Relaxed structures from a DFT study of an adlayer of NH3 on Co(0001)

They can include metastable forms and reference structures, such as a clean host or a free molecule. Learned potentials proposed many of the starting structures, and made any amorphous part.

A slab (Co64H21N7, net moment 103.4 μB), relaxed in rev-vdW-DF2 with the first 32 atoms held:
92
Lattice="9.913 0 0 -4.9565 8.5849 0 0 0 22.5" pbc="T T F"
Co 0 1.431 6
Co 2.478 1.431 6
Co 4.957 1.431 6
Co 7.435 1.431 6
Co -1.239 3.577 6
Co 1.239 3.577 6
Co 3.717 3.577 6
Co 6.196 3.577 6
Co -2.478 5.723 6
Co 0 5.723 6
Co 2.478 5.723 6
Co 4.957 5.723 6
Co -3.717 7.87 6
Co -1.239 7.87 6
Co 1.239 7.87 6
Co 3.717 7.87 6
Co 1.239 0.715 8.001
Co 3.717 0.715 8.001
Co 6.196 0.715 8.001
Co 8.674 0.715 8.001
Co 0 2.862 8.001
Co 2.478 2.862 8.001
Co 4.957 2.862 8.001
Co 7.435 2.862 8.001
Co -1.239 5.008 8.001
Co 1.239 5.008 8.001
Co 3.717 5.008 8.001
Co 6.196 5.008 8.001
Co -2.478 7.154 8.001
Co 0 7.154 8.001
Co 2.478 7.154 8.001
Co 4.957 7.154 8.001
Co 0.028 1.411 10.035
Co 2.467 1.411 10.044
Co 4.958 1.429 10.013
Co 7.449 1.442 10.032
Co -1.252 3.562 10.035
Co 1.245 3.597 10.029
Co 3.731 3.577 10.006
Co 6.215 3.559 10.047
Co -2.472 5.723 10.009
Co 0.023 5.705 10.045
Co 4.963 5.739 10.038
Co -1.235 7.867 10.01
Co 1.266 7.859 10.042
Co 2.462 5.731 10.081
Co 3.722 7.836 10.08
Co -3.736 7.879 10.083
Co 6.175 0.738 11.925
Co 8.69 0.728 11.933
Co -0.002 2.852 11.918
Co 2.512 2.87 11.917
Co -1.253 5.019 11.945
Co 3.733 4.983 11.936
Co 6.206 4.995 11.936
Co -2.442 7.139 11.94
Co -0.03 7.164 11.94
Co 3.757 0.712 11.956
Co 4.933 2.865 11.966
Co 1.273 0.742 12.111
Co 7.44 2.854 12.099
Co 1.224 4.976 12.101
Co 4.98 7.123 12.098
Co 2.454 7.182 12.091
N 1.619 0.958 14.236
N 7.323 2.923 14.223
N 1.08 4.758 14.213
N 5.082 6.932 14.198
N 2.181 7.552 14.234
H 2.353 1.679 14.263
H 1.171 7.734 14.317
H 0.615 3.857 14.364
H -1.447 6.893 14.378
H 2.647 8.447 14.429
H 6.45 2.479 14.536
H 4.14 3.778 14.478
H 7.315 3.911 14.505
H 4.519 6.132 14.509
H -3.864 6.784 14.518
H 0.474 5.479 14.621
H 1.987 0.133 14.736
H 0.795 1.322 14.731
H 8.122 2.455 14.668
H 1.988 4.739 14.704
H 4.733 7.771 14.674
H 2.461 6.868 14.95
N 3.913 4.106 15.438
N -1.739 7.061 15.363
H -1.049 7.698 15.776
H 3.49 3.307 15.925
H 4.806 4.281 15.912
H -1.669 6.17 15.866

A slab (Co64H21N7, net moment 103.3 μB), relaxed in rev-vdW-DF2 with the first 32 atoms held:
92
Lattice="9.913 0 0 -4.9565 8.5849 0 0 0 22.5" pbc="T T F"
Co 0 1.431 6
Co 2.478 1.431 6
Co 4.957 1.431 6
Co 7.435 1.431 6
Co -1.239 3.577 6
Co 1.239 3.577 6
Co 3.717 3.577 6
Co 6.196 3.577 6
Co -2.478 5.723 6
Co 0 5.723 6
Co 2.478 5.723 6
Co 4.957 5.723 6
Co -3.717 7.87 6
Co -1.239 7.87 6
Co 1.239 7.87 6
Co 3.717 7.87 6
Co 1.239 0.715 8.001
Co 3.717 0.715 8.001
Co 6.196 0.715 8.001
Co 8.674 0.715 8.001
Co 0 2.862 8.001
Co 2.478 2.862 8.001
Co 4.957 2.862 8.001
Co 7.435 2.862 8.001
Co -1.239 5.008 8.001
Co 1.239 5.008 8.001
Co 3.717 5.008 8.001
Co 6.196 5.008 8.001
Co -2.478 7.154 8.001
Co 0 7.154 8.001
Co 2.478 7.154 8.001
Co 4.957 7.154 8.001
Co 2.49 1.422 10.017
Co 7.425 1.412 10.04
Co -1.207 3.561 10.041
Co 1.227 3.562 10.039
Co 3.722 3.592 10.042
Co 6.203 3.579 10.011
Co -2.48 5.721 10.017
Co 0.012 5.745 10.033
Co 2.5 5.711 10.039
Co -3.713 7.867 10.026
Co 3.726 7.867 10.015
Co 4.98 1.415 10.052
Co 0.012 1.452 10.053
Co 4.943 5.71 10.056
Co -1.217 7.852 10.056
Co 1.222 7.876 10.091
Co 8.701 0.699 11.938
Co 2.491 2.835 11.935
Co 4.959 2.87 11.945
Co 7.436 2.889 11.924
Co -1.262 5.01 11.927
Co 1.244 5.005 11.923
Co 2.503 7.159 11.944
Co 1.259 0.693 11.972
Co 3.705 0.725 11.953
Co 6.211 5.006 11.965
Co -2.508 7.154 11.967
Co 4.97 7.164 11.97
Co 6.23 0.745 12.121
Co 0.007 2.869 12.134
Co 3.711 4.999 12.11
Co -0.014 7.119 12.109
N 6.432 1.105 14.242
N 0.012 2.906 14.231
N 3.691 4.994 14.222
N -0.158 7.034 14.209
H 3.261 1.865 14.322
H 6.501 2.132 14.26
H -2.595 4.755 14.36
H 3.224 5.854 14.528
H -0.716 7.848 14.493
H 4.634 8.295 14.495
H -0.538 2.116 14.59
H 0.964 2.818 14.617
H -0.412 3.768 14.597
H 3.206 4.186 14.633
H 4.662 5.01 14.556
H -0.638 6.202 14.587
H 0.773 7.099 14.633
H 7.287 0.721 14.682
H 5.618 0.856 14.814
N 2.925 1.981 15.3
N -2.266 5.002 15.315
N 4.242 8.536 15.426
H 2.492 1.084 15.545
H -2.808 5.83 15.586
H 3.741 2.098 15.91
H 7.373 4.242 15.947
H 3.97 7.65 15.866
H 0.058 0.319 15.992

A slab (Co64H21N7, net moment 103.3 μB), relaxed in rev-vdW-DF2 with the first 32 atoms held:
92
Lattice="9.913 0 0 -4.9565 8.5849 0 0 0 22.5" pbc="T T F"
Co 0 1.431 6
Co 2.478 1.431 6
Co 4.957 1.431 6
Co 7.435 1.431 6
Co -1.239 3.577 6
Co 1.239 3.577 6
Co 3.717 3.577 6
Co 6.196 3.577 6
Co -2.478 5.723 6
Co 0 5.723 6
Co 2.478 5.723 6
Co 4.957 5.723 6
Co -3.717 7.87 6
Co -1.239 7.87 6
Co 1.239 7.87 6
Co 3.717 7.87 6
Co 1.239 0.715 8.001
Co 3.717 0.715 8.001
Co 6.196 0.715 8.001
Co 8.674 0.715 8.001
Co 0 2.862 8.001
Co 2.478 2.862 8.001
Co 4.957 2.862 8.001
Co 7.435 2.862 8.001
Co -1.239 5.008 8.001
Co 1.239 5.008 8.001
Co 3.717 5.008 8.001
Co 6.196 5.008 8.001
Co -2.478 7.154 8.001
Co 0 7.154 8.001
Co 2.478 7.154 8.001
Co 4.957 7.154 8.001
Co 0.011 1.429 10.016
Co 4.948 1.421 10.049
Co 7.437 1.451 10.049
Co -1.251 3.562 10.044
Co 1.246 3.59 10.043
Co 3.729 3.575 10.018
Co -2.484 5.708 10.039
Co 0.021 5.708 10.041
Co 4.98 5.709 10.047
Co -3.714 7.869 10.008
Co -1.226 7.885 10.044
Co 1.25 7.869 10.019
Co 3.717 7.863 10.02
Co 2.502 1.416 10.053
Co 6.222 3.584 10.087
Co 2.47 5.716 10.051
Co 0.022 2.842 11.94
Co -1.224 5.019 11.94
Co 3.721 5.004 11.947
Co 0.014 7.14 11.948
Co -2.474 7.152 11.915
Co 4.936 7.182 11.947
Co 1.219 0.712 11.954
Co 6.203 0.693 11.95
Co 8.689 0.694 11.962
Co 2.49 2.85 11.956
Co 4.939 2.858 11.955
Co 2.495 7.171 11.971
Co 3.715 0.706 12.141
Co 7.448 2.841 12.101
Co 1.249 4.997 12.103
Co 6.178 5.042 12.112
N 3.564 0.381 14.206
N 7.623 2.764 14.196
N 1.382 4.986 14.22
N 6.108 5.409 14.205
H 5.518 6.242 14.324
H -1.732 8.001 14.307
H 0.652 1.657 14.443
H 8.113 1.892 14.419
H -1.694 3.542 14.496
H 2.137 5.626 14.495
H -2.866 5.651 14.543
H 4.249 2.948 14.645
H 1.589 4.048 14.582
H 0.495 5.322 14.616
H 1.726 8.353 14.564
H 4.478 0.427 14.679
H 2.891 0.995 14.69
H 6.736 2.798 14.716
H 5.713 4.645 14.785
N 0.935 1.603 15.44
N 1.428 8.553 15.538
N 4.72 3.059 15.559
H 0.656 0.667 15.754
H 4.957 2.116 15.886
H 1.167 7.65 15.948
H 7.224 0.273 16.04
H 0.356 2.269 15.961
H 4.021 3.432 16.207

A slab (Co64H21N7, net moment 103.2 μB), relaxed in rev-vdW-DF2 with the first 32 atoms held:
92
Lattice="9.913 0 0 -4.9565 8.5849 0 0 0 22.5" pbc="T T F"
Co 0 1.431 6
Co 2.478 1.431 6
Co 4.957 1.431 6
Co 7.435 1.431 6
Co -1.239 3.577 6
Co 1.239 3.577 6
Co 3.717 3.577 6
Co 6.196 3.577 6
Co -2.478 5.723 6
Co 0 5.723 6
Co 2.478 5.723 6
Co 4.957 5.723 6
Co -3.717 7.87 6
Co -1.239 7.87 6
Co 1.239 7.87 6
Co 3.717 7.87 6
Co 1.239 0.715 8.001
Co 3.717 0.715 8.001
Co 6.196 0.715 8.001
Co 8.674 0.715 8.001
Co 0 2.862 8.001
Co 2.478 2.862 8.001
Co 4.957 2.862 8.001
Co 7.435 2.862 8.001
Co -1.239 5.008 8.001
Co 1.239 5.008 8.001
Co 3.717 5.008 8.001
Co 6.196 5.008 8.001
Co -2.478 7.154 8.001
Co 0 7.154 8.001
Co 2.478 7.154 8.001
Co 4.957 7.154 8.001
Co 0.023 1.417 10.05
Co 2.467 1.417 10.039
Co 7.449 1.426 10.015
Co 4.964 1.45 10.049
Co -1.234 3.592 10.042
Co 1.251 3.596 10.042
Co 3.745 3.559 10.041
Co 6.182 3.561 10.043
Co -2.453 5.71 10.041
Co 2.463 5.706 10.047
Co 4.965 5.73 10.011
Co -3.712 7.885 10.05
Co -1.228 7.86 10.016
Co 1.241 7.858 10.017
Co 3.726 7.866 10.022
Co 0.005 5.691 10.095
Co 3.732 0.695 11.939
Co 6.214 0.685 11.947
Co 7.451 2.833 11.932
Co -0.003 2.861 11.938
Co 2.493 2.858 11.934
Co 3.749 5.022 11.936
Co 6.174 5.022 11.931
Co -2.477 7.159 11.949
Co 8.66 0.716 11.971
Co 4.951 7.142 11.963
Co 0.004 7.175 11.957
Co 2.499 7.17 11.951
Co 1.245 0.722 12.11
Co 4.962 2.849 12.146
Co -1.282 5.007 12.105
Co 1.274 5.014 12.119
N 1.157 0.775 14.215
N 5.2 2.657 14.232
N -1.518 4.933 14.213
N 1.596 5.072 14.243
H 6.135 2.243 14.341
H 2.579 4.778 14.307
H -1.076 8.087 14.359
H 0.559 1.563 14.49
H -1.162 4.028 14.544
H -2.506 4.992 14.493
H 5.087 5.966 14.462
H 2.364 8.337 14.451
H -4.256 8.496 14.529
H 2.074 0.861 14.673
H 4.536 2.006 14.674
H 5.203 3.559 14.731
H -1.012 5.696 14.677
H 1.521 6.005 14.677
H 1.046 4.398 14.787
N -0.951 8.399 15.341
N 5.292 5.631 15.424
N 2.308 8.099 15.461
H 0.025 8.17 15.58
H 3.23 7.716 15.695
H 4.403 5.599 15.934
H 5.866 6.345 15.884
H -1.55 7.817 15.936
H 7.201 0.409 15.96

A slab (Co64H21N7, net moment 103.3 μB), relaxed in rev-vdW-DF2 with the first 32 atoms held:
92
Lattice="9.913 0 0 -4.9565 8.5849 0 0 0 22.5" pbc="T T F"
Co 0 1.431 6
Co 2.478 1.431 6
Co 4.957 1.431 6
Co 7.435 1.431 6
Co -1.239 3.577 6
Co 1.239 3.577 6
Co 3.717 3.577 6
Co 6.196 3.577 6
Co -2.478 5.723 6
Co 0 5.723 6
Co 2.478 5.723 6
Co 4.957 5.723 6
Co -3.717 7.87 6
Co -1.239 7.87 6
Co 1.239 7.87 6
Co 3.717 7.87 6
Co 1.239 0.715 8.001
Co 3.717 0.715 8.001
Co 6.196 0.715 8.001
Co 8.674 0.715 8.001
Co 0 2.862 8.001
Co 2.478 2.862 8.001
Co 4.957 2.862 8.001
Co 7.435 2.862 8.001
Co -1.239 5.008 8.001
Co 1.239 5.008 8.001
Co 3.717 5.008 8.001
Co 6.196 5.008 8.001
Co -2.478 7.154 8.001
Co 0 7.154 8.001
Co 2.478 7.154 8.001
Co 4.957 7.154 8.001
Co -0.008 1.414 10.038
Co 2.503 1.417 10.046
Co 4.944 1.413 10.036
Co 7.461 1.421 10.04
Co -1.233 3.593 10.041
Co 1.25 3.568 10.007
Co 3.721 3.593 10.037
Co 6.202 3.567 10.004
Co -2.448 5.714 10.044
Co -0.008 5.708 10.032
Co 4.945 5.718 10.043
Co 1.263 7.847 10.035
Co -3.717 7.859 10.015
Co -1.235 7.887 10.036
Co 2.508 5.734 10.08
Co 3.703 7.879 10.088
Co 6.194 0.723 11.928
Co 4.984 2.844 11.928
Co 0.028 2.863 11.932
Co 2.461 2.859 11.941
Co 7.41 2.866 11.938
Co 1.235 4.973 11.934
Co 6.206 5.009 11.927
Co -0.018 7.146 11.918
Co -2.5 7.156 11.948
Co 1.247 0.706 11.95
Co 4.984 7.152 11.957
Co 3.721 0.708 12.118
Co 8.693 0.756 12.097
Co -1.23 5.003 12.122
Co 3.74 4.972 12.095
Co 2.453 7.148 12.094
N 3.749 0.842 14.228
N 8.696 0.969 14.203
N 4.081 4.787 14.215
N -1.432 4.915 14.231
H 4.817 4.068 14.282
H 1.52 6.112 14.289
N 2.02 7.012 14.258
H 1.266 3.178 14.414
H -2.381 4.555 14.39
H 4.717 0.966 14.547
H 7.73 1.126 14.516
H 3.24 1.701 14.465
H -3.549 7.329 14.472
H 1.327 7.739 14.473
H 9.053 0.102 14.619
H -0.644 1.749 14.554
H 4.469 5.656 14.603
H 3.306 0.056 14.733
H -0.773 4.275 14.694
H -1.368 5.846 14.659
H 3.281 4.479 14.783
H 2.734 7.016 15.002
N 0.935 3.082 15.397
N -3.248 7.414 15.463
H 1.432 2.288 15.815
H 1.225 3.917 15.918
H -3.396 6.505 15.913
H -3.883 8.077 15.921

A slab (Co64H24N8, net moment 103.2 μB), relaxed in rev-vdW-DF2 with the first 32 atoms held:
96
Lattice="9.913 0 0 -4.9565 8.5849 0 0 0 22.5" pbc="T T F"
Co 0 1.431 6
Co 2.478 1.431 6
Co 4.957 1.431 6
Co 7.435 1.431 6
Co -1.239 3.577 6
Co 1.239 3.577 6
Co 3.717 3.577 6
Co 6.196 3.577 6
Co -2.478 5.723 6
Co 0 5.723 6
Co 2.478 5.723 6
Co 4.957 5.723 6
Co -3.717 7.87 6
Co -1.239 7.87 6
Co 1.239 7.87 6
Co 3.717 7.87 6
Co 1.239 0.715 8.001
Co 3.717 0.715 8.001
Co 6.196 0.715 8.001
Co 8.674 0.715 8.001
Co 0 2.862 8.001
Co 2.478 2.862 8.001
Co 4.957 2.862 8.001
Co 7.435 2.862 8.001
Co -1.239 5.008 8.001
Co 1.239 5.008 8.001
Co 3.717 5.008 8.001
Co 6.196 5.008 8.001
Co -2.478 7.154 8.001
Co 0 7.154 8.001
Co 2.478 7.154 8.001
Co 4.957 7.154 8.001
Co 0.023 1.416 10.045
Co 2.463 1.419 10.03
Co 7.446 1.447 10.039
Co 4.96 1.452 10.034
Co -1.251 3.564 10.038
Co 1.239 3.582 10.005
Co -2.483 5.717 10.009
Co 0.007 5.744 10.045
Co 2.5 5.709 10.039
Co 4.948 5.708 10.045
Co -3.71 7.889 10.044
Co -1.219 7.852 10.03
Co 1.222 7.857 10.038
Co 3.717 7.872 10.009
Co 6.198 3.549 10.083
Co 3.747 3.588 10.076
Co 3.716 0.698 11.905
Co 6.215 0.704 11.937
Co 0.023 2.877 11.94
Co 2.449 2.872 11.921
Co -1.237 5.012 11.941
Co 1.227 4.991 11.942
Co 6.207 5.03 11.948
Co -2.487 7.122 11.938
Co 2.478 7.181 11.933
Co 4.96 7.166 11.939
Co 8.675 0.696 11.952
Co 1.252 0.71 12.133
Co 4.933 2.835 12.095
Co 7.47 2.859 12.081
Co 3.701 5.035 12.099
Co -0.006 7.162 12.118
N 1.403 0.686 14.224
N 4.684 2.547 14.241
N 7.694 2.938 14.189
N 3.685 5.327 14.213
N 0.049 7.064 14.236
H 3.288 6.271 14.277
H 4.948 1.568 14.405
H -1.213 2.932 14.394
H 0.372 6.108 14.422
H 1.742 1.602 14.53
H 3.689 2.637 14.48
H 7.305 3.822 14.538
H -2.996 6.221 14.482
H -2.876 8.568 14.541
H 0.998 3.765 14.582
H 4.644 5.371 14.578
H 0.751 7.717 14.603
H 0.513 0.492 14.714
H 7.256 2.145 14.67
H -0.849 7.191 14.729
H 3.274 8.532 14.679
H 3.11 4.688 14.783
H 5.205 3.138 14.902
N -2.788 6.508 15.459
N 1.359 3.718 15.557
N 3.647 8.559 15.648
H -3.666 6.812 15.893
H 0.876 2.947 16.031
H 1.056 4.577 16.032
H -2.461 5.682 15.97
H 3.451 7.645 16.07
H 8.052 0.658 16.175

A slab (Co64H24N8, net moment 103.5 μB), relaxed in rev-vdW-DF2 with the first 32 atoms held:
96
Lattice="9.913 0 0 -4.9565 8.5849 0 0 0 22.5" pbc="T T F"
Co 0 1.431 6
Co 2.478 1.431 6
Co 4.957 1.431 6
Co 7.435 1.431 6
Co -1.239 3.577 6
Co 1.239 3.577 6
Co 3.717 3.577 6
Co 6.196 3.577 6
Co -2.478 5.723 6
Co 0 5.723 6
Co 2.478 5.723 6
Co 4.957 5.723 6
Co -3.717 7.87 6
Co -1.239 7.87 6
Co 1.239 7.87 6
Co 3.717 7.87 6
Co 1.239 0.715 8.001
Co 3.717 0.715 8.001
Co 6.196 0.715 8.001
Co 8.674 0.715 8.001
Co 0 2.862 8.001
Co 2.478 2.862 8.001
Co 4.957 2.862 8.001
Co 7.435 2.862 8.001
Co -1.239 5.008 8.001
Co 1.239 5.008 8.001
Co 3.717 5.008 8.001
Co 6.196 5.008 8.001
Co -2.478 7.154 8.001
Co 0 7.154 8.001
Co 2.478 7.154 8.001
Co 4.957 7.154 8.001
Co 0.008 1.421 10.023
Co 2.483 1.419 10.022
Co 4.957 1.441 10.043
Co 7.445 1.447 10.049
Co -1.251 3.564 10.038
Co 1.244 3.578 10.016
Co -2.473 5.734 10.037
Co 0.012 5.741 10.043
Co 2.483 5.718 10.018
Co 4.96 5.716 10.008
Co 1.225 7.861 10.042
Co 3.723 7.873 10.017
Co 6.203 3.539 10.084
Co 3.742 3.564 10.051
Co -1.23 7.838 10.095
Co -3.689 7.858 10.056
Co 6.208 0.726 11.935
Co 0.028 2.858 11.949
Co -1.218 5.008 11.924
Co 6.176 5.012 11.919
Co 2.505 7.162 11.949
Co 1.231 0.727 11.976
Co 3.695 0.72 11.954
Co 8.691 0.694 11.962
Co 2.449 2.861 11.953
Co 1.26 4.986 11.956
Co 3.703 5.033 11.951
Co 4.927 7.155 11.952
Co 4.912 2.861 12.114
Co 7.482 2.876 12.116
Co -2.513 7.142 12.118
Co 0.052 7.154 12.117
N 7.667 2.875 14.207
N 4.631 3.067 14.216
N -2.819 6.921 14.22
N 0.267 7.205 14.226
H 3.378 6.187 14.44
H -3.834 6.96 14.379
H 7.43 1.928 14.53
H 3.637 2.97 14.453
H 4.902 4.02 14.492
H 0.698 4.055 14.463
H -2.496 5.997 14.53
H -0.062 8.126 14.54
H 9.455 0.377 14.582
H 2.495 1.193 14.633
H -1.305 3.101 14.585
H 7.017 3.536 14.642
H 1.229 7.072 14.578
H -0.311 6.484 14.669
H 5.145 2.389 14.792
H -2.404 7.645 14.819
N 0.429 3.734 15.411
N 3.023 6.127 15.413
H 2.674 5.17 15.526
N 9.419 0.334 15.616
N 2.405 1.316 15.656
H 1.155 3.055 15.689
H 3.602 8.412 15.844
H -0.606 1.3 15.938
H 1.604 0.739 15.951
H 0.49 4.536 16.045
H 3.827 6.237 16.039
H 3.253 0.971 16.113

A slab (Co64H24N8, net moment 103.5 μB), relaxed in rev-vdW-DF2 with the first 32 atoms held:
96
Lattice="9.913 0 0 -4.9565 8.5849 0 0 0 22.5" pbc="T T F"
Co 0 1.431 6
Co 2.478 1.431 6
Co 4.957 1.431 6
Co 7.435 1.431 6
Co -1.239 3.577 6
Co 1.239 3.577 6
Co 3.717 3.577 6
Co 6.196 3.577 6
Co -2.478 5.723 6
Co 0 5.723 6
Co 2.478 5.723 6
Co 4.957 5.723 6
Co -3.717 7.87 6
Co -1.239 7.87 6
Co 1.239 7.87 6
Co 3.717 7.87 6
Co 1.239 0.715 8.001
Co 3.717 0.715 8.001
Co 6.196 0.715 8.001
Co 8.674 0.715 8.001
Co 0 2.862 8.001
Co 2.478 2.862 8.001
Co 4.957 2.862 8.001
Co 7.435 2.862 8.001
Co -1.239 5.008 8.001
Co 1.239 5.008 8.001
Co 3.717 5.008 8.001
Co 6.196 5.008 8.001
Co -2.478 7.154 8.001
Co 0 7.154 8.001
Co 2.478 7.154 8.001
Co 4.957 7.154 8.001
Co 2.466 1.42 10.042
Co 4.962 1.435 10.02
Co -1.237 3.567 10.019
Co 1.24 3.586 10.043
Co 3.729 3.594 10.047
Co 6.201 3.565 10.022
Co -2.472 5.725 10.018
Co 4.945 5.71 10.038
Co -3.704 7.885 10.044
Co -1.234 7.861 10.02
Co 1.24 7.863 10.015
Co 3.719 7.879 10.035
Co 0.004 1.396 10.088
Co 7.462 1.418 10.055
Co 0.028 5.711 10.051
Co 2.482 5.686 10.085
Co 3.753 0.718 11.95
Co -0.02 2.858 11.943
Co 2.504 2.869 11.931
Co 6.23 5.006 11.947
Co 2.454 7.156 11.926
Co 4.984 7.162 11.918
Co 6.166 0.722 11.957
Co 4.972 2.847 11.974
Co 7.421 2.876 11.97
Co -1.261 5.006 11.954
Co -2.459 7.131 11.967
Co -0.015 7.171 11.961
Co 1.279 0.723 12.098
Co 8.632 0.694 12.116
Co 1.196 4.996 12.121
Co 3.76 5.029 12.105
N 8.412 0.6 14.216
N 1.647 0.75 14.216
N 1.06 4.929 14.203
N 4.094 5.227 14.213
H 2.637 1.031 14.258
H 5.082 5.502 14.3
H 7.564 0.099 14.524
H 1.635 4.148 14.535
H -2.162 4.47 14.484
H 9.21 0.124 14.648
H 8.361 1.558 14.582
H 5.264 2.146 14.621
H 0.103 4.8 14.585
H 1.421 5.803 14.608
H 0.277 7.735 14.639
H -3.386 8.405 14.649
H 1.097 1.438 14.746
H 3.984 4.33 14.7
H 3.529 5.944 14.684
N -1.77 4.676 15.419
N 0.842 7.746 15.504
N 5.314 2.23 15.653
H 5.763 3.132 15.843
H -2.244 5.518 15.768
H 5.729 0.121 15.875
H 4.349 2.304 15.991
H -2.013 3.898 16.04
H 0.406 7.103 16.17
H -1.751 7.947 16.569
N -2.572 7.492 16.983
H -3.22 8.24 17.243
H -2.257 7.067 17.859
